Relaxed structures: amorphous SiO2/HfO2 with an oxide layer of 50% Al and 50% Li

Each slab has the added oxide between SiO2 below and HfO2 above. Learned potentials melted, quenched and relaxed it. DFT then relaxed only its middle, for up to 12 steps.

A slab (Al4Hf24Li4O104Si24), relaxed in r2SCAN:
160
Lattice="10.5 0 0 0 10.5 0 0 0 28" pbc="T T F"
O 7.549 8.555 5.23
O 9.002 6.321 5.411
O 10.416 8.448 5.366
O 5.518 10.246 5.574
O 6.22 2.295 5.761
Si 8.935 7.883 5.771
O 3.552 1.296 5.871
O 8.865 1.651 5.954
O 2.024 6.709 6.023
O 2.268 9.375 5.983
O 0.997 1.225 6.099
O 8.237 4.099 6.221
O 0.493 4.634 6.169
Si 5.123 1.172 6.251
Si 1.264 8.144 6.27
Si 6.49 9.203 6.308
Si 9.44 5.14 6.439
Si 2.34 0.419 6.505
Si 7.66 2.62 6.473
Si 10.136 1.412 6.924
Si 1.809 5.321 6.89
O 3.163 4.462 7.192
O 5.609 8.139 7.164
O 8.773 8.165 7.379
O 7.305 10.165 7.357
O 9.89 0.076 7.803
O 0.75 8.021 7.819
O 5.156 1.197 7.889
O 9.471 5.821 7.917
O 10.246 2.674 7.953
O 2.434 0.303 8.115
O 7.465 2.416 8.077
Si 8.641 9.618 8.081
O 1.423 5.681 8.443
O 5.323 3.706 8.589
Si 4.047 4.688 8.584
O 4.529 6.225 8.595
Si 0.167 6.698 8.615
Si 5.025 7.752 8.64
Si 6.013 2.256 8.786
O 3.753 8.69 9.056
Si 2.841 9.959 9.445
Si 10.108 3.017 9.57
O 6.235 8.007 9.663
O 8.555 9.379 9.675
Li 10.357 0.035 9.905
O 1.183 2.992 10.045
O 9.203 4.191 10.027
O 3.309 4.458 9.996
O 0.186 7.192 10.157
O 1.407 9.489 10.19
O 6.22 1.762 10.281
O 3.688 0.414 10.414
O 9.568 1.623 10.359
Si 7.348 8.678 10.586
Si 2.308 3.667 10.975
Si 1.008 8.181 11.168
O 7.972 7.481 11.444
O 6.764 9.886 11.45
Si 6.512 0.975 11.662
Li 8.313 4.405 11.653
O 3.151 2.563 11.791
Si 3.625 1.037 11.931
Si 9.412 1.717 12.007
O 1.629 4.609 12.116
O 2.282 7.906 12.05
O 7.818 1.623 12.34
O 9.835 5.793 12.277
O 10.238 8.395 12.336
O 9.943 3.155 12.504
O 10.291 0.545 12.584
O 5.169 1.084 12.559
Si 9.081 7.174 12.58
O 2.704 0.124 12.808
Si 0.208 4.547 12.883
Al 2.761 8.966 13.426
O 7.839 4.426 13.602
Al 10.369 9.777 13.736
O 5.389 6.166 13.946
O 8.304 7.069 13.986
O 4.351 8.981 14.132
Al 6.994 5.763 14.315
O 0.198 4.615 14.485
O 1.329 9.191 14.468
O 8.944 9.549 14.612
Li 5.254 10.482 14.663
O 2.647 7.051 15.008
Hf 8.844 3.96 15.311
Hf 4.623 7.36 15.252
Li 1.686 5.416 15.496
O 8.619 2.07 15.585
Hf 8.488 8.188 15.939
O 7.386 5.284 15.991
O 6.542 7.667 16.051
O 10.332 7.357 16.244
Hf 1.713 8.247 16.364
O 5.999 10.335 16.424
O 1.213 2.533 16.785
O 6.185 2.673 16.753
O 1.093 10.166 16.917
Hf 7.473 1.154 16.958
O 4.629 6.207 17.066
O 3.589 8.754 17.073
O 9.577 4.499 17.175
O 8.535 9.693 17.271
Al 2.015 1.123 17.401
O 1.875 6.401 17.438
Hf 6.622 6.295 17.727
O 3.708 1.077 17.814
O 8.464 7.004 17.94
Hf 5.003 9.8 18.057
Hf 10.432 2.965 18.192
O 3.402 3.973 18.206
Hf 10.33 6.307 18.155
O 9.031 1.45 18.275
Hf 4.995 2.762 18.269
Hf 10.128 10.082 18.362
Hf 3.421 5.811 18.537
O 0.568 8.217 18.748
O 6.163 1.03 18.799
O 6.067 4.624 18.803
O 5.961 8.088 18.758
O 0.99 1.134 18.887
O 0.841 4.652 18.928
O 4.808 2.857 20.447
O 10.06 2.86 20.437
O 4.81 6.354 20.446
O 10.061 6.352 20.436
O 4.813 9.853 20.445
O 10.064 9.852 20.436
O 2.088 2.848 20.639
O 7.335 2.853 20.642
O 2.088 6.348 20.641
O 7.337 6.351 20.642
O 2.091 9.849 20.636
O 7.338 9.851 20.637
Hf 0.978 1.098 20.921
Hf 6.225 1.101 20.93
Hf 0.975 4.599 20.924
Hf 6.223 4.602 20.932
Hf 0.978 8.097 20.921
Hf 6.226 8.102 20.93
Hf 3.559 2.847 22.031
Hf 8.813 2.852 22.024
Hf 3.56 6.347 22.031
Hf 8.814 6.35 22.025
Hf 3.561 9.848 22.028
Hf 8.814 9.85 22.022
O 4.856 1.101 22.402
O 10.108 1.103 22.39
O 4.854 4.602 22.405
O 10.107 4.604 22.398
O 4.856 8.1 22.402
O 10.108 8.1 22.393
O 2.414 1.096 22.452
O 7.669 1.101 22.452
O 2.413 4.596 22.454
O 7.666 4.601 22.455
O 2.414 8.1 22.452
O 7.668 8.103 22.453

A slab (Al4Hf24Li4O104Si24), relaxed in r2SCAN:
160
Lattice="10.5 0 0 0 10.5 0 0 0 28" pbc="T T F"
O 5.884 4.93 5.369
O 6.747 2.186 5.455
O 7.482 9.965 5.521
O 4.007 6.961 5.653
O 6.456 7.503 5.667
O 4.28 2.982 5.818
O 2.395 1.121 5.937
O 2.08 8.963 5.861
Si 5.82 3.424 6.025
O 1.711 3.65 6.021
O 1.597 6.34 5.99
Si 5.43 6.338 6.096
Si 7.099 0.85 6.321
Si 2.645 7.499 6.343
Si 7.484 8.54 6.333
O 9.919 5.189 6.44
O 8.898 7.745 6.38
Si 2.865 2.581 6.458
Si 1.023 4.974 6.632
Si 1.762 10.338 6.692
O 0.201 0.15 7.021
O 5.765 0.5 7.221
O 8.332 1.097 7.341
Si 9.241 6.435 7.27
O 6.34 3.605 7.566
O 5.428 6.012 7.712
O 2.886 7.628 7.947
O 7.07 8.876 7.881
O 7.943 5.783 7.961
O 3.097 2.569 8.057
O 2.472 10.2 8.135
Si 9.657 0.679 8.152
O 1.308 4.886 8.234
Si 6.574 5.019 8.348
O 10.321 6.966 8.391
Si 6.027 9.979 8.472
O 10.076 2.051 8.946
Si 3.154 8.936 8.869
O 4.735 9.194 8.999
Si 0.487 5.749 9.31
O 9.405 10.057 9.305
O 6.5 0.481 9.648
Si 3.132 2.929 9.647
O 9.96 4.592 9.848
O 6.584 4.747 9.911
Si 0.018 3.066 10.099
O 3.591 4.435 10.152
O 4.167 1.838 10.264
O 1.62 2.86 10.281
O 2.506 8.724 10.331
O 1.501 6.04 10.513
Si 5.577 1.186 10.794
Si 9.61 9.97 10.907
Al 7.047 3.888 11.285
Si 2.796 5.354 11.266
O 0.445 0.347 11.389
O 9.647 8.455 11.416
O 6.44 2.33 11.53
O 9.719 2.736 11.475
O 3.602 6.761 11.729
O 5.236 10.431 11.746
Si 2.634 8.122 11.828
O 8.637 0.387 11.903
Si 9.95 1.331 12.301
O 2.52 4.524 12.602
O 7.635 4.747 12.605
O 1.302 7.631 12.565
O 3.176 9.28 12.815
Si 10.259 7.966 12.865
Li 5.138 6.505 12.995
O 6.818 7.3 13.038
Si 4.439 10.216 13.141
O 9.469 6.598 13.22
Si 7.901 6.197 13.318
Li 1.897 2.028 13.712
O 4.373 1.213 13.796
O 10.449 1.662 13.76
O 4.978 4.702 13.977
O 10.174 9.06 14.037
Al 3.237 4.561 14.226
O 5.341 9.552 14.289
Li 6.64 8.363 14.642
Hf 6.256 0.894 14.732
Li 9.307 2.63 14.809
O 7.255 2.741 14.805
Al 6.437 4.324 14.78
O 7.616 5.674 14.875
O 7.742 10.106 14.895
O 2.672 3.083 15.071
O 2.802 5.979 15.159
Hf 9.434 9.768 15.735
O 8.931 7.834 16.424
O 9.039 1.36 16.471
O 6.203 7.579 16.544
O 0.963 0.61 16.617
O 6.105 1.265 16.649
O 6.258 4.397 16.631
O 8.893 4.362 16.735
O 0.981 8.275 16.71
Hf 2.233 2.488 16.884
Hf 7.73 6.279 16.881
Hf 2.257 6.535 16.896
O 1.326 4.467 16.978
Hf 7.709 2.739 17.118
O 3.36 8.407 17.335
Al 2.091 9.714 17.295
O 3.296 0.583 17.392
O 3.872 2.974 17.927
O 3.883 6.024 17.996
O 9.199 9.764 17.995
Hf 5.118 7.88 18.122
Hf 4.99 1.042 18.279
Hf 10.179 1.004 18.272
Hf 5.1 4.508 18.299
Hf 10.277 4.484 18.258
Hf 10.154 7.973 18.256
O 9.077 6.234 18.443
O 9.04 2.708 18.65
O 1.088 2.596 18.674
O 6.395 6.176 18.719
O 1.068 6.332 18.705
O 5.831 9.734 18.673
O 6.329 2.725 18.756
O 1.138 9.745 18.819
O 5.134 0.98 20.394
O 10.383 0.983 20.392
O 5.13 4.47 20.396
O 10.379 4.47 20.402
O 5.132 7.97 20.389
O 10.381 7.969 20.391
O 2.407 0.973 20.583
O 7.657 0.977 20.59
O 2.404 4.469 20.596
O 7.655 4.474 20.599
O 2.403 7.967 20.58
O 7.654 7.975 20.587
Hf 1.287 2.72 20.882
Hf 6.539 2.724 20.884
Hf 1.287 6.218 20.881
Hf 6.539 6.223 20.878
Hf 1.292 9.721 20.869
Hf 6.542 9.725 20.877
Hf 3.873 0.97 21.973
Hf 9.127 0.974 21.977
Hf 3.875 4.468 21.979
Hf 9.123 4.473 21.985
Hf 3.872 7.968 21.968
Hf 9.123 7.973 21.974
O 5.163 6.222 22.345
O 5.163 9.721 22.341
O 10.415 9.725 22.336
O 2.724 2.716 22.408
O 5.163 2.722 22.353
O 7.975 2.723 22.412
O 10.415 2.72 22.356
O 2.725 6.223 22.405
O 7.973 6.228 22.407
O 10.414 6.225 22.353
O 2.724 9.718 22.394
O 7.976 9.724 22.405

A slab (Al4Hf24Li4O104Si24), relaxed in r2SCAN:
160
Lattice="10.5 0 0 0 10.5 0 0 0 28" pbc="T T F"
O 0.84 8.941 5.207
O 9.098 7.178 5.449
O 5.346 7.885 5.526
O 3.725 9.862 5.47
O 8.989 4.465 5.711
O 6.382 10.398 5.661
O 1.665 0.791 5.774
O 8.192 1.866 5.866
O 2.261 3.598 5.938
O 4.191 5.452 5.902
O 6.791 5.821 5.927
Si 2.143 9.735 5.911
Si 9.937 8.491 5.986
Si 5.168 9.394 6.094
O 8.937 9.77 6.075
Si 8.383 5.905 6.196
Si 5.375 6.476 6.324
Si 7.77 0.373 6.374
Si 1.586 2.216 6.536
Si 9.028 3.075 6.563
O 0.037 2.566 6.742
Si 2.922 4.879 6.73
O 1.899 6.135 6.969
O 2.336 8.826 7.272
O 10.449 7.977 7.44
Si 1.474 7.513 7.749
O 5.347 9.317 7.722
O 8.534 5.994 7.821
O 2.355 1.893 7.922
O 5.153 6.781 7.921
O 7.542 0.557 7.97
O 8.458 3.424 8.061
O 3.437 4.273 8.161
Si 5.214 8.133 8.837
Si 8.52 4.809 8.931
Si 2.932 2.97 8.976
O 1.7 7.228 9.303
Si 7.358 10.131 9.419
O 6.664 8.624 9.546
O 4.131 2.085 9.626
Li 8.625 2.02 9.688
O 3.904 8.483 9.713
O 7.145 4.885 9.832
O 9.774 4.752 9.941
O 1.803 3.461 9.983
O 0.028 1.446 10.119
O 8.876 10.044 10.071
O 6.461 0.739 10.214
Si 2.355 8.308 10.334
O 1.177 9.5 10.337
Si 5.183 1.602 10.767
Si 10.362 10.4 10.791
Si 1.046 2.426 10.956
O 5.724 3.024 11.282
Si 6.834 4.164 11.304
O 8.257 3.321 11.449
Si 9.57 4.308 11.53
O 2.103 1.491 11.649
O 2.666 7.745 11.759
O 4.49 0.747 11.956
O 0.273 3.354 12.011
O 10.293 0.154 12.36
O 6.529 5.199 12.464
O 9.321 5.539 12.462
Si 3.199 1.252 12.837
Li 7.861 6.632 13.03
O 1.514 5.844 13.078
Si 2.711 6.939 13.183
O 4.026 6.008 13.344
O 3.51 2.664 13.508
Li 2.649 4.419 13.498
O 9.961 7.768 13.607
Al 10.437 6.11 13.732
O 2.378 0.239 13.813
Al 0.554 0.616 13.904
Al 5.572 5.505 13.966
O 2.465 8.032 14.294
O 7.916 9.112 14.357
O 6.652 6.781 14.569
O 5.221 8.917 14.665
Si 9.454 8.708 14.8
O 0.355 1.996 14.98
O 5.428 4.163 15.136
Si 6.661 8.354 15.058
O 10.323 10.052 15.088
O 10.041 5.23 15.174
O 2.39 4.286 15.368
Hf 3.411 9.303 15.481
Hf 3.793 2.886 15.554
O 4.337 0.907 15.657
Hf 0.634 3.846 16.192
O 9.459 7.914 16.178
O 6.911 8.51 16.685
O 2.05 2.234 16.817
O 3.223 7.494 16.848
O 1.956 9.909 16.789
Hf 0.443 0.768 16.947
O 7.05 2.192 16.913
Al 9.604 6.327 16.941
O 8.012 5.403 16.994
Hf 6.423 4.244 17.114
O 4.605 9.431 17.281
O 0.704 5.576 17.37
Hf 5.429 0.837 17.46
O 9.985 2.628 17.544
O 4.578 2.799 17.509
O 4.93 5.505 17.611
Hf 5.257 7.464 17.709
O 9.287 0.115 17.927
Hf 2.502 6.143 18.386
Hf 8.291 8.815 18.41
Hf 8.252 2.046 18.525
O 9.302 7.233 18.52
Hf 2.888 9.286 18.599
Hf 2.863 2.287 18.666
O 6.888 0.508 18.927
O 4.065 0.645 18.895
O 1.468 0.681 18.944
Li 8.003 5.894 18.914
O 7.076 3.798 18.969
O 2.129 4.132 18.956
O 1.519 7.726 19.034
O 6.746 7.636 19.058
O 4.044 7.635 19.204
O 2.783 2.311 20.688
O 8.032 2.322 20.68
O 2.785 5.816 20.687
O 8.035 5.808 20.679
O 2.781 9.313 20.688
O 8.03 9.309 20.679
O 0.258 2.315 20.874
O 5.505 2.315 20.874
O 0.261 5.816 20.879
O 5.508 5.813 20.872
O 0.255 9.315 20.874
O 5.504 9.315 20.875
Hf 1.375 0.564 21.17
Hf 6.621 0.565 21.163
Hf 1.377 4.064 21.17
Hf 6.629 4.064 21.165
Hf 1.377 7.565 21.172
Hf 6.624 7.564 21.162
Hf 4.043 2.312 22.27
Hf 9.29 2.314 22.264
Hf 4.045 5.812 22.268
Hf 9.29 5.812 22.266
Hf 4.04 9.312 22.271
Hf 9.288 9.312 22.263
O 2.749 0.563 22.642
O 7.998 0.565 22.628
O 2.754 4.066 22.64
O 8.001 4.066 22.641
O 2.751 7.565 22.643
O 7.999 7.561 22.632
O 5.191 0.564 22.695
O 10.438 0.564 22.692
O 5.196 4.063 22.693
O 10.443 4.062 22.694
O 5.194 7.562 22.691
O 10.44 7.565 22.695

A slab (Al4Hf24Li4O104Si24), relaxed in r2SCAN:
160
Lattice="10.5 0 0 0 10.5 0 0 0 28" pbc="T T F"
O 9.739 0.756 5.202
O 1.187 9.284 5.331
O 9.006 8.667 5.529
O 8.738 3.546 5.628
O 8.251 6.157 5.613
Si 10.173 9.781 5.788
O 3.973 8.956 5.931
O 6.047 0.08 6.047
O 2.245 6.961 5.988
Si 9.345 2.083 6.112
O 5.645 2.652 6.138
O 3.972 4.904 6.138
O 6.487 8.022 6.2
Si 2.411 8.58 6.203
Si 8.047 7.609 6.327
Si 8.325 4.835 6.55
Si 5.438 9.182 6.606
O 3.032 2.526 6.656
O 0.265 2.458 6.778
Si 4.377 3.445 6.77
Si 6.451 1.424 6.85
Si 2.793 5.747 6.917
O 8.058 1.578 6.973
Si 1.647 2.975 7.411
O 1.712 4.614 7.388
O 6.914 4.845 7.397
O 10.213 9.863 7.409
O 9.506 5.06 7.663
O 2.159 9.079 7.739
O 8.411 7.379 7.936
O 3.34 6.514 8.229
O 5.422 9.258 8.249
O 4.755 3.789 8.33
O 0.404 7.352 8.332
O 5.941 1.275 8.383
Si 0.667 8.96 8.353
Si 9.608 6.411 8.561
O 1.731 2.239 8.84
Si 6.05 4.673 8.778
Si 5.244 0.065 9.213
O 3.672 0.493 9.391
O 5.414 5.973 9.519
Si 3.861 6.379 9.775
O 0.351 9.538 9.787
O 7.173 4.208 9.882
Si 2.645 1.562 10.007
O 9.563 5.757 10.017
O 3.051 5.215 10.566
O 5.933 10.352 10.617
Si 8.259 5.112 10.751
O 3.758 7.669 10.796
O 3.433 2.642 10.933
O 1.712 0.796 11.133
O 7.583 6.514 11.186
Si 0.758 9.961 11.257
Si 2.915 4.029 11.663
O 8.754 4.006 11.816
O 1.629 8.767 11.899
O 1.393 3.768 12.116
O 9.943 10.316 12.109
Li 7.27 2.717 12.23
Si 3.164 8.349 12.189
Al 5.692 9.918 12.259
O 3.934 9.738 12.618
Si 7.36 7.15 12.656
O 6.263 8.318 12.679
O 3.906 4.274 12.938
Li 2.733 0.989 13.003
Hf 10.207 3.336 13.117
O 6.198 0.795 13.226
O 6.763 5.789 13.367
O 8.709 7.574 13.398
Li 4.845 6.148 13.458
O 3.235 7.339 13.466
Si 10.044 0.082 13.752
O 0.296 1.531 13.769
O 8.195 2.965 14.149
O 0.286 9.277 14.318
O 10.455 4.622 14.442
O 8.613 0.178 14.491
Hf 7.036 1.31 14.875
O 3.028 1.864 14.893
Hf 3.995 3.734 14.917
Hf 7.255 4.695 14.92
O 5.877 3.049 14.961
Al 2.624 7.12 15.131
Hf 9.693 7.804 15.109
Li 4.147 9.856 15.222
O 2.699 5.307 15.32
O 5.338 5.506 15.409
O 0.908 6.904 15.538
Al 0.991 4.986 15.784
O 8.495 6.135 15.803
O 5.574 0.235 16.129
O 1.132 0.277 16.222
Si 2.03 1.607 16.198
O 3.43 8.339 16.174
O 1.29 3.063 16.427
O 9.24 8.767 16.829
O 4.152 3.836 16.952
O 7.3 4.397 17.067
O 0.013 4.975 17.25
O 7.468 1.331 17.313
Hf 5.213 5.613 17.418
O 2.969 1.409 17.546
Al 8.836 5.417 17.453
Si 6.031 0.535 17.649
O 5.98 7.428 17.745
Hf 0.264 10.024 17.91
O 3.568 6.467 18.119
Hf 3.82 8.356 18.148
O 10.442 1.41 18.272
Hf 0.385 3.288 18.404
Hf 7.792 8.277 18.387
Hf 7.221 3.005 18.548
O 5.499 1.731 18.632
Hf 3.769 2.86 18.568
O 8.619 6.626 18.646
O 5.79 9.736 18.626
O 2.077 9.364 18.734
O 8.989 3.97 18.919
O 2.147 3.975 19.026
O 5.614 4.278 19.001
O 9.054 9.713 19.064
O 0.347 3.048 20.623
O 3.872 3.049 20.626
O 7.36 3.046 20.629
O 0.362 8.299 20.621
O 3.882 8.301 20.619
O 7.372 8.298 20.624
O 0.363 0.327 20.814
O 3.867 0.328 20.812
O 7.366 0.328 20.821
O 0.364 5.574 20.821
O 3.87 5.575 20.822
O 7.366 5.577 20.827
Hf 2.115 4.468 21.106
Hf 5.618 4.463 21.115
Hf 9.112 4.462 21.112
Hf 2.116 9.717 21.099
Hf 5.618 9.713 21.102
Hf 9.114 9.713 21.105
Hf 0.359 1.8 22.206
Hf 3.864 1.799 22.207
Hf 7.362 1.8 22.214
Hf 0.368 7.051 22.207
Hf 3.873 7.054 22.206
Hf 7.37 7.053 22.213
O 2.113 0.659 22.624
O 5.609 0.653 22.63
O 9.115 0.653 22.632
O 2.106 3.098 22.573
O 5.612 3.096 22.591
O 9.105 3.097 22.59
O 2.119 5.912 22.63
O 5.617 5.908 22.638
O 9.121 5.906 22.636
O 5.623 8.35 22.582
O 9.119 8.349 22.584
O 2.123 8.351 22.57

A slab (Al4Hf24Li4O104Si24), relaxed in r2SCAN:
160
Lattice="10.5 0 0 0 10.5 0 0 0 28" pbc="T T F"
O 8.508 2.124 5.433
O 8 7.351 5.444
O 0.157 7.94 5.401
O 2.84 7.321 5.483
O 0.565 1.267 5.588
O 5.411 6.386 5.648
O 2.162 9.77 5.597
O 5.884 2.443 5.673
O 3.276 1.653 5.804
O 7.429 4.682 5.801
O 9.048 9.944 5.799
Si 1.643 8.293 5.98
Si 9.2 8.319 6.05
Si 9.534 1 6.066
Si 7.337 3.072 6.107
Si 6.974 6.236 6.12
Si 1.981 0.748 6.213
Si 3.934 6.487 6.342
Si 4.66 1.943 6.622
O 3.195 5.057 6.567
O 4.979 0.571 7.438
O 1.437 8.235 7.577
O 9.583 1.3 7.67
O 7.467 2.858 7.715
O 4.41 3.12 7.712
O 7.012 6.582 7.721
O 9.196 7.953 7.653
O 4.149 7.168 7.784
O 1.915 0.639 7.858
Si 3.121 4.091 7.855
O 1.792 3.168 7.987
O 7.395 0.229 8.285
Si 8.22 1.629 8.473
Si 5.835 0.018 8.691
Si 8.152 7.243 8.681
Si 1.863 1.843 8.95
O 5.44 8.965 9.003
O 3.137 4.974 9.192
Si 4.416 7.75 9.222
Si 1.418 8.181 9.202
O 8.855 5.995 9.363
O 0.868 6.725 9.606
O 2.985 8.326 9.774
O 7.782 8.302 9.84
O 0.59 1.769 9.919
O 10.482 4.176 9.861
O 5.477 0.752 10.043
O 3.125 1.889 10.02
O 8.555 2.155 9.958
O 0.682 9.351 10.061
Si 10.217 5.743 10.196
O 4.838 6.544 10.281
Si 9.976 2.785 10.494
Si 3.806 5.271 10.609
O 4.511 3.873 11.107
Si 3.757 2.42 11.448
Si 7.867 8.769 11.408
Si 5.702 0.268 11.588
Li 3.154 9.118 11.561
O 7.259 10.302 11.601
Si 0.295 9.607 11.665
O 2.726 5.591 11.752
O 10.005 5.905 11.752
Li 6.288 3.307 11.851
Li 6.334 6.07 11.91
O 9.41 8.778 11.88
O 0.069 0.609 12.132
O 9.696 3.091 12.105
O 7.351 4.633 12.081
O 5.113 1.703 12.161
O 4.829 9.586 12.238
O 6.984 7.789 12.297
O 1.588 9.06 12.514
O 2.627 2.367 12.569
Al 8.934 4.828 12.593
O 4.654 6.421 13.145
Al 9.852 1.705 13.265
Si 3.157 5.781 13.35
Hf 5.472 8.123 13.766
O 1.91 6.567 14.004
O 8.658 0.894 14.183
O 3.329 4.427 14.199
O 9.122 5.432 14.217
Li 8.717 7.7 14.428
Hf 2.296 2.808 14.519
Hf 1.679 8.443 14.458
O 0.322 2.53 14.551
O 3.765 8.354 14.753
O 10.323 8.979 14.788
O 6.857 7.698 14.996
O 3.244 1.378 15.519
Hf 9.385 0.029 15.797
Si 9.342 5.356 15.772
O 0.319 4.889 16.285
O 2.127 9.205 16.379
O 8.556 4.128 16.605
O 8.852 6.643 16.599
O 8.224 9.371 16.64
O 0.611 0.89 16.744
O 2.125 3.283 16.743
O 5.406 9.194 16.706
Al 2.283 0.374 16.798
Hf 10.396 2.83 16.803
O 5.721 3.775 16.776
O 8.669 1.735 16.909
Hf 3.737 7.969 16.976
O 5.284 6.607 17.146
Hf 7.072 7.839 17.098
Hf 4.106 2.543 17.216
Al 7.218 2.73 17.292
O 2.666 6.341 17.287
O 5.938 1.499 17.653
O 3.448 0.843 18.04
Hf 1.707 5.004 18.222
Hf 5.65 5.09 18.37
Hf 5.372 10.199 18.418
Hf 9.007 5.326 18.506
O 7.28 6.306 18.616
O 0.022 3.574 18.669
O 3.777 3.921 18.704
O 7.267 3.711 18.809
O 0.213 6.209 18.756
O 3.836 8.772 18.781
O 6.892 8.942 18.838
O 1.911 4.859 20.479
O 5.408 4.866 20.476
O 8.91 4.86 20.474
O 1.912 10.107 20.478
O 5.41 10.115 20.474
O 8.907 10.111 20.475
O 1.909 2.33 20.67
O 5.409 2.338 20.669
O 8.91 2.333 20.67
O 1.909 7.58 20.672
O 5.409 7.588 20.675
O 8.91 7.583 20.665
Hf 0.16 3.447 20.96
Hf 3.659 3.451 20.96
Hf 7.16 3.451 20.957
Hf 0.16 8.697 20.957
Hf 3.658 8.7 20.962
Hf 7.16 8.701 20.958
Hf 1.909 0.861 22.062
Hf 5.409 0.865 22.058
Hf 8.908 0.862 22.06
Hf 1.909 6.111 22.063
Hf 5.409 6.114 22.063
Hf 8.909 6.113 22.057
O 0.159 4.817 22.431
O 3.66 4.818 22.435
O 7.16 4.819 22.431
O 0.158 10.067 22.429
O 3.66 10.069 22.435
O 7.159 10.069 22.433
O 0.159 2.008 22.489
O 3.658 2.01 22.486
O 7.158 2.012 22.483
O 0.156 7.259 22.486
O 3.657 7.26 22.49
O 7.162 7.261 22.485

A slab (Al4Hf24Li4O104Si24), relaxed in r2SCAN:
160
Lattice="10.5 0 0 0 10.5 0 0 0 28" pbc="T T F"
O 2.934 7.616 5.05
O 2.021 5.082 5.203
O 2.283 10.496 5.418
O 10.009 3.853 5.569
O 4.697 5.555 5.608
Si 3.159 6.142 5.734
O 1.854 2.555 5.823
O 7.084 4.106 5.824
Si 2.674 8.983 5.932
Si 1.091 3.98 6.002
O 6.705 0.15 6.182
Si 2.622 1.268 6.402
O 4.266 1.364 6.389
Si 8.585 3.684 6.415
O 9.384 10.019 6.378
Si 6.032 5.204 6.498
O 4.204 9.258 6.509
Si 5.177 0.056 6.788
O 8.49 2.088 6.759
O 6.965 6.523 6.751
O 1.292 8.655 6.763
Si 8.154 0.487 6.91
O 9.471 7.399 6.982
Si 10.236 8.835 7.174
O 2.877 6.383 7.321
O 1.141 4.42 7.568
O 8.774 4.814 7.595
Si 8.352 6.4 7.614
O 2.164 1.002 7.961
O 5.543 4.683 7.971
Si 2.068 5.465 8.384
O 5.476 10.496 8.351
O 8.065 0.122 8.488
O 10.206 9.215 8.755
O 8.044 6.95 9.04
O 3.171 4.444 9.136
Si 4.79 4.146 9.276
O 5.369 2.631 9.364
O 1.115 6.181 9.443
Si 2.424 0.502 9.523
Si 9.071 10.076 9.595
Si 5.359 1.017 9.664
O 2.359 9.39 9.782
O 3.841 0.873 10.157
O 9.526 0.934 10.321
O 4.103 7.409 10.312
O 1.489 1.349 10.545
Si 8.202 7.446 10.539
O 5.173 5.003 10.615
O 8.361 9.05 10.614
O 6.337 0.605 10.868
Si 2.887 8.351 10.926
Si 0.578 6.359 10.986
Si 5.278 6.543 11.1
O 9.546 6.799 11.109
O 6.812 6.958 11.137
Si 0.136 1.235 11.459
Li 1.957 3.347 11.504
O 1.543 7.581 11.46
O 0.705 4.965 11.774
O 0.133 2.65 12.229
O 3.435 8.987 12.309
Si 6.396 0.101 12.45
O 0.05 0.041 12.51
O 5.992 9.022 12.53
O 4.843 6.746 12.668
O 3.174 3.263 12.939
Si 10.323 4.112 12.991
Li 0.686 8.729 13.034
O 7.841 0.253 13.084
O 8.764 4.346 13.067
Si 4.683 8.351 13.206
O 5.215 0.829 13.288
O 5.957 4.267 13.668
Hf 4.098 4.893 13.697
Al 9.388 0.331 13.856
O 2.683 6.307 13.893
O 10.342 7.305 13.93
Hf 3.542 1.591 13.983
Al 7.507 4.789 14.221
O 0.594 4.434 14.35
O 2.102 0.402 14.419
O 7.554 6.515 14.446
O 9.415 1.796 14.77
O 4.588 8.529 14.758
Hf 1.133 6.293 15.049
O 10.04 9.634 14.965
Hf 8.798 7.738 15.205
O 4.056 4.572 15.573
Al 1.193 9.926 15.585
Li 5.399 0.142 15.738
O 4.232 1.867 15.766
O 1.964 8.355 15.774
O 7.696 4.003 15.946
Li 5.554 3.355 16.137
O 7.532 9.082 16.094
Al 3.678 8.394 16.289
Hf 8.616 2.194 16.417
O 9.721 6.503 16.432
O 6.867 1.056 16.692
O 1.791 6.086 16.975
O 4.027 9.971 16.977
O 1.341 0.347 17.092
O 2.335 3.274 17.331
O 4.413 7.034 17.251
Si 7.551 10.162 17.262
O 9.842 3.433 17.359
Hf 3.554 5.004 17.41
Hf 3.205 1.271 17.463
O 9.009 0.299 17.639
Hf 8.616 5.216 17.591
O 7.213 6.62 17.696
O 5.124 3.875 18.046
O 0.1 8.639 18.579
O 6.683 9.519 18.554
Hf 0.852 3.507 18.739
Hf 1.18 7.039 18.723
Hf 5.789 7.382 18.751
Hf 0.323 0.111 18.913
O 10.159 5.397 19.038
O 4.391 1.32 19.12
O 1.876 1.659 19.143
O 2.372 5.105 19.128
O 2.886 8.161 19.187
O 7.656 4.456 19.295
O 9.877 1.851 19.487
Hf 5.803 3.813 19.89
O 4.965 5.826 19.929
Hf 5.73 0.118 20.086
O 6.692 1.981 20.253
O 7.291 7.05 20.368
O 5.265 8.442 20.642
O 1.738 10.25 20.641
O 1.373 3.606 20.766
O 1.592 6.866 20.781
O 9.748 10.225 20.765
Hf 2.949 1.614 20.903
Hf 8.588 5.294 21.021
O 9.634 7.084 21.019
Hf 8.555 1.471 21.055
O 3.997 3.432 21.056
Hf 2.892 5.227 21.08
Hf 3.18 8.651 21.09
O 4.176 0.074 21.327
O 9.243 3.39 21.26
Hf 8.251 8.593 21.426
O 7.248 10.387 21.424
O 6.679 4.806 21.8
Hf 5.805 6.67 21.879
O 3.81 6.817 22.141
Hf 0.556 10.323 22.354
Hf 0.38 3.439 22.46
Hf 0.495 6.977 22.48
O 1.768 1.655 22.566
O 9.764 1.474 22.748
O 1.849 8.702 22.72
O 1.761 5.081 22.789
O 9.784 5.264 22.801
O 7.081 7.797 22.831
O 9.822 8.734 22.904
